Relaxed structures from a DFT study of these cases:
- tetrakis(dimethylamido)hafnium adsorbed on a full inhibitor layer of aniline (bound by aniline + OH* → C6H6N* + H2O; 3.6 per nm²) on wurtzite CoO(0001) with 5.7 bridging OH per nm² (a model of cobalt's native oxide)
- the reaction O-H* + Hf(NMe2)4 → O-Hf(NMe2)3* + HNMe2 (Hf(NMe2)4 = tetrakis(dimethylamido)hafnium) at a full inhibitor layer of aniline (bound by aniline + OH* → C6H6N* + H2O; 3.6 per nm²) on wurtzite CoO(0001) with 5.7 bridging OH per nm² (a model of cobalt's native oxide)
- the reaction [C6H5N]H* + Hf(NMe2)4 → [C6H5N]Hf(NMe2)3* + HNMe2 (Hf(NMe2)4 = tetrakis(dimethylamido)hafnium) at a full inhibitor layer of aniline (bound by aniline + OH* → C6H6N* + H2O; 3.6 per nm²) on wurtzite CoO(0001) with 5.7 bridging OH per nm² (a model of cobalt's native oxide)
- tetrakis(dimethylamido)hafnium adsorbed on a full inhibitor layer of aniline (bound by aniline + OH* → C6H6N* + H2O; 3.6 per nm²), less one molecule per cell, on wurtzite CoO(0001) with 5.7 bridging OH per nm² (a model of cobalt's native oxide)
- the reaction [C6H6N]* + Hf(NMe2)4 → NMe2* + [C6H6N]Hf(NMe2)3 (Hf(NMe2)4 = tetrakis(dimethylamido)hafnium) at a full inhibitor layer of aniline (bound by aniline + OH* → C6H6N* + H2O; 3.6 per nm²), less one molecule per cell, on wurtzite CoO(0001) with 5.7 bridging OH per nm² (a model of cobalt's native oxide)
- the reaction O-H* + Hf(NMe2)4 → O-Hf(NMe2)3* + HNMe2 (Hf(NMe2)4 = tetrakis(dimethylamido)hafnium) at a full inhibitor layer of aniline (bound by aniline + OH* → C6H6N* + H2O; 3.6 per nm²), less one molecule per cell, on wurtzite CoO(0001) with 5.7 bridging OH per nm² (a model of cobalt's native oxide)

They can include metastable forms and reference structures, such as a clean host or a free molecule. Learned potentials proposed many of the starting structures, and made any amorphous part.

A slab (C32Co48H60HfN8O52), relaxed in r2SCAN+rVV10 with the first 40 atoms held:
201
Lattice="12.7368 0 0 -6.3684 11.0304 0 0 0 30" pbc="T T F"
H 1.754 0.906 6
H 8.122 0.905 6.001
H 0.161 3.662 6
H 6.529 3.664 6.001
H -1.429 6.42 6.001
H 4.937 6.42 6
H -3.023 9.176 6.001
H 3.343 9.177 6.001
O 1.616 0.841 6.953
O 7.983 0.842 6.953
O 4.662 0.851 7.036
O 11.029 0.853 7.035
O 0.023 3.599 6.952
O 3.07 3.609 7.035
O 6.391 3.6 6.953
O 9.437 3.61 7.036
O -1.568 6.356 6.953
O 1.477 6.366 7.035
O 4.799 6.357 6.953
O 7.845 6.368 7.035
O -3.161 9.113 6.953
O -0.115 9.124 7.035
O 3.206 9.114 6.953
O 6.253 9.125 7.036
Co -0.131 1.685 7.573
Co 6.237 1.686 7.574
Co -1.722 4.443 7.574
Co 4.645 4.444 7.575
Co -3.314 7.199 7.574
Co 3.053 7.201 7.575
Co -4.906 9.958 7.574
Co 1.461 9.959 7.574
Co 3.227 1.888 7.74
Co 9.595 1.89 7.74
Co 1.635 4.645 7.739
Co 8.002 4.647 7.74
Co 0.044 7.403 7.741
Co 6.411 7.405 7.74
Co -1.549 10.16 7.74
Co 4.818 10.162 7.739
O -0.052 1.842 9.541
O 6.377 1.882 9.499
O 4.715 4.526 9.528
O 3.182 7.345 9.492
O -3.194 7.367 9.534
O 1.501 10.05 9.524
O -4.766 10.114 9.514
O -1.691 4.599 9.555
O 3.166 1.838 9.682
O 9.562 1.843 9.692
O 1.575 4.572 9.682
O 7.948 4.611 9.696
O -0.027 7.334 9.716
O 6.343 7.403 9.678
O -1.565 10.098 9.706
O 4.777 10.188 9.681
Co 7.928 0.884 10.108
Co 4.744 6.376 10.112
Co 3.158 9.199 10.087
Co 1.538 0.908 10.202
Co -0.08 3.685 10.182
Co 6.321 3.68 10.241
Co -3.215 9.194 10.247
Co 4.807 0.958 10.26
Co -1.662 6.42 10.279
Co 1.619 6.431 10.277
Co 7.958 6.479 10.275
Co 6.382 9.279 10.313
Co 11.141 0.972 10.45
Co 3.153 3.665 10.395
Co 9.506 3.663 10.402
Co -0.013 9.162 10.436
O 7.913 0.69 12.01
O 4.826 6.234 12.041
O 3.229 9.088 11.989
O 1.545 0.859 12.129
O -0.122 3.729 12.126
O 4.881 1.059 12.184
O 6.368 3.661 12.186
O 1.754 6.428 12.208
O 7.886 6.556 12.233
O -3.155 9.158 12.184
O -1.649 6.392 12.264
O 6.409 9.362 12.251
O 11.103 0.988 12.424
O 9.367 3.568 12.38
O 3.075 3.66 12.356
O -0.05 9.076 12.48
Co -1.747 4.529 12.737
Co 3.361 7.327 12.706
Co 6.222 7.451 12.66
Co 1.68 9.948 12.736
Co 6.539 1.808 12.791
Co 0.034 1.889 12.769
Co 4.747 4.497 12.824
Co -1.633 10.228 12.822
Co 7.852 4.727 12.916
Co 0.059 7.137 12.906
Co 3.094 1.788 12.982
Co -3.224 7.376 12.955
Co 4.696 10.086 12.991
Co -4.673 10.164 13.015
Co 9.265 1.637 13.134
Co 1.439 4.609 13.078
O 3.438 0.129 14.05
O 4.742 8.118 13.969
O 1.336 2.668 14.099
O 3.057 10.72 14.066
H -1.023 3.749 14.398
N 7.677 2.088 14.474
N 0.57 5.877 14.496
H 7.153 8.34 14.466
H 5.461 3.364 14.648
H 7.748 3.084 14.697
N 7.456 5.158 14.798
H 0.553 10.541 14.772
N -3.107 7.589 14.89
H 4.799 7.842 14.892
H 3.351 0.028 15.004
H 1.226 2.515 15.043
C 5.174 4.351 15.018
H 1.309 6.409 14.956
C -4.993 9.061 15.024
H 2.907 10.69 15.016
C -1.308 4.492 15.158
H 8.099 5.859 15.169
H 6.125 10.472 15.186
H 3.136 3.761 15.337
C 6.231 5.268 15.347
C -0.403 5.541 15.427
H -2.264 7.306 15.379
C -3.72 8.623 15.501
C -5.611 10.212 15.529
C 3.891 4.505 15.574
C 6.935 0.089 15.694
C 7.302 1.445 15.658
H 9.712 3.376 15.788
C -2.357 4.198 16.025
C 5.91 6.283 16.294
C 3.593 5.556 16.423
C -4.98 10.983 16.498
C -0.562 6.229 16.644
H 6.698 6.959 16.611
C -3.177 9.351 16.589
H 2.602 5.662 16.846
C 4.635 6.418 16.805
H 0.955 0.876 16.865
C 7.235 2.157 16.871
H 7.479 3.215 16.867
H 0.141 7.019 16.893
H -0.059 9.449 16.862
C 0.199 10.502 16.88
H 1.377 3.348 17.037
H -2.241 9.019 17.024
C -3.781 10.508 17.047
H 10.372 1.382 17.161
C -2.531 4.93 17.192
H 11.526 0.053 17.385
C -1.607 5.925 17.506
H 4.44 7.206 17.526
H 3.065 0.038 17.842
C 10.688 0.583 17.851
H -0.169 3.323 17.915
H 9.382 4.712 17.86
H 3.479 10.906 17.93
C 6.834 1.542 18.047
C 0.914 3.389 18.04
C 6.51 0.188 18.071
H 3.363 2.331 18.075
H 1.145 4.389 18.44
H -1.709 6.481 18.431
H 7.409 8.524 18.412
H 5.79 9.182 18.704
N 1.408 2.341 18.904
H 6.779 2.128 18.958
C 2.847 2.423 19.044
H -0.155 10.736 18.995
N 11.066 1.11 19.149
H 9.546 2.577 19.199
C 6.734 8.919 19.188
H 3.158 3.387 19.476
H 3.226 1.631 19.699
C 9.947 1.751 19.807
H -3.42 9.395 19.785
Hf 0.23 0.957 19.851
H 6.529 8.099 19.894
N -5.431 10.067 19.855
H 9.118 1.047 19.971
C -4.181 9.739 20.505
H 10.255 2.154 20.774
H -3.775 10.61 21.031
H -4.307 8.94 21.252
H 0.783 3.566 21.428
N 0.239 1.574 21.786
C 0.539 2.907 22.263
H 6.105 10.693 22.503
H -0.313 3.345 22.806
C -0.062 0.67 22.878
H 1.394 2.906 22.957
H 11.792 1 23.446
H 0.775 0.601 23.59

A slab (C32Co48H60HfN8O52), relaxed in r2SCAN+rVV10 with the first 40 atoms held:
201
Lattice="12.7368 0 0 -6.3684 11.0304 0 0 0 30" pbc="T T F"
H 1.754 0.906 6
H 8.122 0.905 6.001
H 0.161 3.662 6
H 6.529 3.664 6.001
H -1.429 6.42 6.001
H 4.937 6.42 6
H -3.023 9.176 6.001
H 3.343 9.177 6.001
O 1.616 0.841 6.953
O 7.983 0.842 6.953
O 4.662 0.851 7.036
O 11.029 0.853 7.035
O 0.023 3.599 6.952
O 3.07 3.609 7.035
O 6.391 3.6 6.953
O 9.437 3.61 7.036
O -1.568 6.356 6.953
O 1.477 6.366 7.035
O 4.799 6.357 6.953
O 7.845 6.368 7.035
O -3.161 9.113 6.953
O -0.115 9.124 7.035
O 3.206 9.114 6.953
O 6.253 9.125 7.036
Co -0.131 1.685 7.573
Co 6.237 1.686 7.574
Co -1.722 4.443 7.574
Co 4.645 4.444 7.575
Co -3.314 7.199 7.574
Co 3.053 7.201 7.575
Co -4.906 9.958 7.574
Co 1.461 9.959 7.574
Co 3.227 1.888 7.74
Co 9.595 1.89 7.74
Co 1.635 4.645 7.739
Co 8.002 4.647 7.74
Co 0.044 7.403 7.741
Co 6.411 7.405 7.74
Co -1.549 10.16 7.74
Co 4.818 10.162 7.739
O -0.048 1.848 9.54
O 6.381 1.878 9.498
O 4.677 4.5 9.541
O 3.201 7.334 9.486
O -3.176 7.365 9.544
O 1.494 10.054 9.529
O -4.781 10.15 9.544
O -1.671 4.592 9.552
O 3.125 1.822 9.71
O 9.53 1.841 9.662
O 1.583 4.573 9.68
O 7.902 4.62 9.676
O -0.065 7.336 9.713
O 6.339 7.392 9.678
O -1.581 10.091 9.701
O 4.781 10.11 9.659
Co 4.75 6.354 10.122
Co 3.139 9.184 10.092
Co 7.924 0.883 10.159
Co 4.808 0.953 10.219
Co -0.072 3.685 10.2
Co 1.601 6.45 10.206
Co 1.494 0.922 10.304
Co 11.113 0.926 10.316
Co 6.3 3.675 10.251
Co 9.481 3.674 10.345
Co -1.668 6.391 10.333
Co 7.965 6.479 10.266
Co -3.232 9.194 10.255
Co 6.389 9.255 10.341
Co 3.126 3.651 10.428
Co -0.021 9.166 10.433
O 3.211 9.063 11.992
O 7.973 0.716 12.055
O 4.94 1.059 12.149
O 4.845 6.197 12.051
O 1.748 6.508 12.129
O 11.045 0.808 12.23
O 0.033 3.729 12.151
O 6.332 3.662 12.19
O 7.924 6.565 12.216
O -3.158 9.173 12.197
O 1.436 0.992 12.302
O 9.31 3.615 12.263
O -1.627 6.279 12.326
O 6.45 9.332 12.285
O 2.999 3.652 12.448
O -0.046 9.098 12.471
Co 3.387 7.309 12.678
Co 6.258 7.415 12.684
Co 3.178 1.755 12.796
Co 6.605 1.832 12.817
Co -0.212 1.889 12.778
Co -1.717 4.367 12.761
Co 1.696 9.975 12.765
Co -1.621 10.234 12.812
Co 4.726 4.479 12.877
Co 7.845 4.728 12.892
Co 0.04 7.167 12.909
Co -3.184 7.363 12.947
Co 1.443 4.769 12.992
Co 4.695 10.021 12.975
Co -4.669 10.197 13.05
Co 9.403 1.637 13.237
O 3.44 0.188 14.009
O 4.757 8.057 13.979
O 11.107 2.724 14.051
O 3.088 10.677 14.103
N 7.723 2.131 14.492
N 0.806 6.092 14.49
H 7.208 8.39 14.52
H 5.574 3.23 14.619
H 1.692 6.582 14.632
H 7.846 3.122 14.707
N 7.378 5.216 14.746
H 0.442 10.646 14.815
N -3.056 7.554 14.882
H 4.797 7.774 14.901
H 3.361 0.147 14.969
H -1.475 2.774 14.998
C 5.196 4.173 15.012
H -1.402 4.739 15.128
H 7.963 5.967 15.115
C -4.902 9.078 15.081
H 2.948 10.607 15.053
C 6.166 5.187 15.332
H 6.267 10.526 15.305
H 3.267 3.327 15.44
H -2.216 7.239 15.357
C -3.624 8.604 15.511
C -5.467 10.243 15.614
C 6.932 0.176 15.741
C 7.389 1.503 15.691
C 3.939 4.156 15.65
C 0.165 6.067 15.737
H 11.238 0.826 15.849
C -0.994 5.312 15.953
C 5.767 6.154 16.301
C 3.569 5.137 16.545
H 6.488 6.91 16.598
C -3.024 9.308 16.582
C -4.781 10.994 16.563
H 1.522 7.46 16.662
H 4.298 9.57 16.686
C 10.979 1.229 16.841
H 9.947 1.604 16.768
C 0.634 6.851 16.806
C 7.477 2.196 16.915
H 7.801 3.233 16.899
C 4.514 6.124 16.877
H -0.065 9.561 16.945
C 0.256 10.596 16.949
H 1.18 0.889 16.951
H -1.101 2.085 17.037
H 2.598 5.121 17.02
H -2.096 8.929 16.994
C -3.575 10.482 17.064
C -1.658 5.337 17.172
H -2.565 4.752 17.291
H 2.897 10.307 17.513
H 4.263 6.876 17.619
C 3.97 10.081 17.611
H -3.05 11.022 17.844
N 11.123 0.237 17.875
C -0.028 6.869 18.026
H 6.691 8.821 17.972
C 6.727 0.261 18.149
C 7.149 1.588 18.116
C -1.181 6.113 18.222
H 0.677 3.581 18.396
H 4.075 9.355 18.428
H 0.359 7.487 18.829
H 2.818 2.239 18.877
H -4.689 8.191 18.904
H 7.232 2.155 19.037
C 6.991 8.491 18.971
H 0.114 10.811 19.089
H -0.795 3.073 19.233
H -1.698 6.133 19.173
H 6.411 7.589 19.226
C 0.298 3.12 19.322
Hf 12.233 0.295 19.578
N 0.858 1.804 19.556
C 2.286 1.85 19.761
N 6.792 9.548 19.939
H 2.673 0.851 19.976
H 0.52 3.815 20.147
H 9.231 0.04 20.171
H 2.55 2.506 20.605
C 9.554 0.441 21.135
N 10.975 0.708 21.134
H 8.97 1.357 21.319
H -4.485 8.876 21.314
C 7.183 9.136 21.27
H 6.618 8.254 21.609
H 2.903 10.748 21.916
H -5.729 9.937 21.993
C 11.41 1.29 22.385
H -0.257 1.519 22.354
H 10.877 2.228 22.603
H 11.236 0.614 23.237

A slab (C32Co48H60HfN8O52), relaxed in r2SCAN+rVV10 with the first 40 atoms held:
201
Lattice="12.7368 0 0 -6.3684 11.0304 0 0 0 30" pbc="T T F"
H 1.754 0.906 6
H 8.122 0.905 6.001
H 0.161 3.662 6
H 6.529 3.664 6.001
H -1.429 6.42 6.001
H 4.937 6.42 6
H -3.023 9.176 6.001
H 3.343 9.177 6.001
O 1.616 0.841 6.953
O 7.983 0.842 6.953
O 4.662 0.851 7.036
O 11.029 0.853 7.035
O 0.023 3.599 6.952
O 3.07 3.609 7.035
O 6.391 3.6 6.953
O 9.437 3.61 7.036
O -1.568 6.356 6.953
O 1.477 6.366 7.035
O 4.799 6.357 6.953
O 7.845 6.368 7.035
O -3.161 9.113 6.953
O -0.115 9.124 7.035
O 3.206 9.114 6.953
O 6.253 9.125 7.036
Co -0.131 1.685 7.573
Co 6.237 1.686 7.574
Co -1.722 4.443 7.574
Co 4.645 4.444 7.575
Co -3.314 7.199 7.574
Co 3.053 7.201 7.575
Co -4.906 9.958 7.574
Co 1.461 9.959 7.574
Co 3.227 1.888 7.74
Co 9.595 1.89 7.74
Co 1.635 4.645 7.739
Co 8.002 4.647 7.74
Co 0.044 7.403 7.741
Co 6.411 7.405 7.74
Co -1.549 10.16 7.74
Co 4.818 10.162 7.739
O -0.057 1.846 9.542
O 6.382 1.873 9.495
O 4.658 4.522 9.545
O 3.207 7.344 9.486
O -3.131 7.395 9.52
O 1.503 10.067 9.53
O -1.685 4.597 9.559
O -4.809 10.125 9.562
O 3.106 1.811 9.707
O 9.543 1.849 9.673
O 1.556 4.574 9.676
O 7.905 4.611 9.663
O -0.057 7.347 9.713
O 6.327 7.393 9.671
O -1.573 10.103 9.7
O 4.815 10.094 9.67
Co 3.153 9.197 10.089
Co 7.933 0.893 10.166
Co 4.8 0.962 10.213
Co -0.093 3.679 10.207
Co 6.293 3.681 10.204
Co 4.753 6.376 10.162
Co 1.606 6.455 10.193
Co 7.985 6.499 10.165
Co 1.475 0.902 10.302
Co 11.114 0.908 10.33
Co -1.656 6.399 10.337
Co -3.227 9.21 10.252
Co 3.102 3.648 10.396
Co 9.474 3.679 10.369
Co -0.014 9.177 10.43
Co 6.388 9.215 10.429
O 3.188 9.094 11.991
O 7.965 0.759 12.07
O 4.929 1.09 12.141
O 6.31 3.684 12.144
O 4.855 6.244 12.089
O 1.753 6.51 12.113
O 8.034 6.598 12.076
O 11.04 0.777 12.247
O -0.004 3.729 12.161
O -3.14 9.21 12.194
O 1.408 0.979 12.305
O 9.262 3.668 12.297
O -1.603 6.298 12.334
O 2.948 3.643 12.422
O 6.461 9.227 12.381
O -0.042 9.124 12.472
Co 4.67 4.476 12.731
Co 3.378 7.343 12.679
Co 3.148 1.754 12.784
Co -0.237 1.884 12.785
Co 6.584 1.87 12.807
Co -1.741 4.394 12.771
Co 7.781 4.813 12.826
Co 1.69 10.013 12.775
Co -1.609 10.267 12.809
Co 0.062 7.191 12.903
Co 6.381 7.26 12.933
Co -3.158 7.397 12.92
Co 1.414 4.78 12.981
Co 4.694 9.99 13.009
Co -4.676 10.183 13.055
Co 9.394 1.665 13.247
O 3.442 0.21 14
O 4.68 8.094 14.009
O 11.078 2.736 14.057
O 3.063 10.722 14.123
H 5.443 3.565 14.415
N 7.003 5.762 14.441
N 7.683 2.266 14.467
N 0.841 6.108 14.481
H 7.825 3.266 14.623
H 1.731 6.599 14.601
H 7.146 8.558 14.634
H 7.716 6.324 14.914
N -3.136 7.539 14.87
H 0.456 10.797 14.937
H 3.364 0.191 14.961
H -1.525 2.755 15.009
C 5.067 4.397 15.02
H 4.629 7.933 14.958
H 2.903 10.653 15.07
H -1.345 4.752 15.163
C -4.881 9.182 15.173
C 5.945 5.478 15.281
H -2.304 7.177 15.327
C -3.61 8.628 15.521
H 6.403 10.726 15.499
H 3.296 3.322 15.583
C 7.38 1.706 15.708
C 0.222 6.095 15.737
C 6.958 0.372 15.833
C 3.922 4.184 15.797
C -5.34 10.37 15.753
H 11.168 0.816 15.898
C -0.935 5.343 15.975
C 5.641 6.289 16.396
C -2.894 9.294 16.544
H 6.316 7.103 16.647
H 1.604 7.483 16.632
C 1.81 0.035 16.669
H 4.373 9.568 16.698
H 7.776 3.508 16.815
C 3.611 5.033 16.844
C 0.711 6.885 16.793
C 10.977 1.21 16.91
H 9.938 1.575 16.913
C 7.483 2.464 16.89
H -1.952 8.866 16.873
H 1.473 0.971 17.096
H -1.098 2.07 17.065
C 4.499 6.071 17.148
H 0.032 9.806 17.138
C -3.346 10.487 17.077
C 0.334 10.846 17.079
C -1.58 5.38 17.204
H -2.482 4.793 17.346
H 2.719 4.88 17.438
H 2.994 10.223 17.618
C 4.078 10.03 17.659
H -2.733 10.996 17.814
N 11.201 0.206 17.921
H 4.293 6.72 17.993
C 0.066 6.916 18.021
H 6.909 8.916 18.016
C 7.208 1.908 18.129
C 6.827 0.573 18.24
C -1.088 6.167 18.239
H 0.673 3.587 18.343
H 4.253 9.282 18.441
H 2.864 2.294 18.722
H 0.466 7.539 18.814
H 7.298 2.522 19.018
H -4.536 8.242 19.006
C 7.144 8.545 19.017
H 6.625 0.134 19.21
H -1.592 6.2 19.197
H 6.545 7.637 19.198
H -0.74 3.061 19.265
C 0.355 3.136 19.297
N 0.958 1.837 19.527
Hf 12.353 0.312 19.602
C 2.393 1.919 19.645
H 2.814 0.935 19.861
N 6.886 9.562 20.015
H 0.601 3.851 20.096
H 9.372 0.009 20.277
H 2.693 2.603 20.453
C 9.701 0.489 21.202
N 11.123 0.756 21.168
H 9.115 1.415 21.316
C 7.202 9.092 21.347
H -4.475 8.81 21.432
H 6.608 8.206 21.621
H 3.063 10.862 22.043
H 6.999 9.867 22.09
H -0.101 1.652 22.315
C 11.569 1.418 22.373
H 11.03 2.363 22.543
H 11.41 0.794 23.266

A slab (C24Co48H36N4O52), relaxed in r2SCAN+rVV10 with the first 40 atoms held:
164
Lattice="12.7368 0 0 -6.3684 11.0304 0 0 0 27.5" pbc="T T F"
H 1.754 0.906 6
H 8.122 0.905 6.001
H 0.161 3.662 6
H 6.529 3.664 6.001
H -1.429 6.42 6.001
H 4.937 6.42 6
H -3.023 9.176 6.001
H 3.343 9.177 6.001
O 1.616 0.841 6.953
O 7.983 0.842 6.953
O 4.662 0.851 7.036
O 11.029 0.853 7.035
O 0.023 3.599 6.952
O 3.07 3.609 7.035
O 6.391 3.6 6.953
O 9.437 3.61 7.036
O -1.568 6.356 6.953
O 1.477 6.366 7.035
O 4.799 6.357 6.953
O 7.845 6.368 7.035
O -3.161 9.113 6.953
O -0.115 9.124 7.035
O 3.206 9.114 6.953
O 6.253 9.125 7.036
Co -0.131 1.685 7.573
Co 6.237 1.686 7.574
Co -1.722 4.443 7.574
Co 4.645 4.444 7.574
Co -3.314 7.199 7.574
Co 3.053 7.201 7.574
Co -4.906 9.958 7.574
Co 1.461 9.959 7.574
Co 3.227 1.888 7.74
Co 9.595 1.89 7.74
Co 1.635 4.645 7.739
Co 8.002 4.647 7.74
Co 0.044 7.403 7.741
Co 6.411 7.405 7.739
Co -1.549 10.16 7.74
Co 4.818 10.162 7.739
O -0.072 1.842 9.53
O 6.36 1.888 9.5
O 4.694 4.531 9.541
O -3.187 7.367 9.538
O 3.208 7.361 9.492
O 1.513 10.025 9.533
O -4.768 10.133 9.506
O -1.666 4.574 9.572
O 3.203 1.841 9.683
O 9.489 1.867 9.667
O 1.548 4.559 9.7
O 7.936 4.613 9.698
O -0.035 7.336 9.709
O 6.353 7.388 9.677
O -1.564 10.076 9.709
O 4.786 10.159 9.665
Co 7.898 0.865 10.109
Co 4.754 6.383 10.139
Co 1.537 0.932 10.151
Co 6.309 3.686 10.245
Co 1.628 6.448 10.209
Co 3.176 9.203 10.151
Co 4.827 0.925 10.258
Co -0.089 3.644 10.26
Co -1.661 6.405 10.278
Co 7.968 6.479 10.291
Co -3.232 9.199 10.253
Co 6.391 9.27 10.316
Co 11.074 0.962 10.357
Co 3.141 3.661 10.392
Co 9.499 3.673 10.409
Co -0.006 9.158 10.453
O 7.863 0.667 12.006
O 1.578 0.988 12.071
O 4.851 6.22 12.071
O 1.811 6.517 12.144
O 3.299 9.135 12.051
O 4.913 0.973 12.205
O -0.05 3.612 12.248
O 6.348 3.652 12.193
O -3.267 9.214 12.184
O 6.42 9.309 12.233
O 10.938 1.015 12.264
O -1.612 6.36 12.255
O 7.937 6.546 12.253
O 3.027 3.629 12.408
O 9.367 3.607 12.386
O -0.059 9.082 12.505
Co -0.077 1.722 12.745
Co -1.708 4.499 12.744
Co 3.429 7.375 12.728
Co 6.273 7.438 12.7
Co 3.192 1.725 12.791
Co 6.542 1.803 12.816
Co 4.735 4.489 12.843
Co 1.701 9.946 12.757
Co 1.47 4.717 12.885
Co 7.837 4.73 12.94
Co 0.086 7.148 12.87
Co -3.19 7.427 12.935
Co -1.705 10.161 12.887
Co 9.239 1.646 13.093
Co -4.789 10.257 13.087
Co 4.787 10.12 13.176
O 4.814 8.085 14.039
O 3.28 0.135 14.082
O -0.005 0.241 14.107
O 3.04 10.756 14.081
H -0.858 3.625 14.366
N 0.682 5.82 14.405
N 7.675 2.107 14.468
H 5.481 3.228 14.615
H 7.758 3.102 14.688
H 7.366 8.213 14.696
N 7.357 5.144 14.818
N -2.779 7.715 14.787
H 0.453 10.598 14.832
H 1.424 6.353 14.858
H 4.859 7.735 14.938
H 3.286 0.084 15.044
C 5.129 4.186 15
H 2.856 10.77 15.026
H 0.113 0.333 15.056
C -1.138 4.37 15.12
H 7.959 5.85 15.24
H -1.877 7.439 15.159
H 3.133 3.447 15.3
C 6.126 5.155 15.369
C -0.263 5.449 15.357
C -4.844 8.739 15.493
C 3.835 4.238 15.553
C 7.432 1.457 15.683
C -3.465 8.488 15.673
C 7.018 0.117 15.751
H 9.93 3.214 15.798
C -2.167 4.065 16.008
C 5.732 6.113 16.347
H 6.095 9.61 16.252
C 3.461 5.241 16.427
C 7.165 9.5 16.403
C -0.421 6.153 16.562
H 6.474 6.821 16.701
H 2.461 5.274 16.841
C 4.445 6.153 16.843
H 0.259 6.972 16.781
C -2.862 9.082 16.809
C 7.593 2.142 16.902
H 7.851 3.196 16.871
H -1.806 8.916 16.977
H 0.211 9.461 16.982
C 0.496 10.507 16.972
C -2.344 4.812 17.162
C -1.443 5.837 17.444
C -4.952 10.098 17.493
H 4.194 6.908 17.582
C -3.584 9.875 17.682
H 9.592 4.581 17.853
C 7.407 1.504 18.118
C 7.064 0.156 18.168
H -5.516 10.703 18.192
H -1.55 6.41 18.358
H -3.077 10.325 18.528
H 7.538 2.065 19.036
H 0.571 10.683 19.118
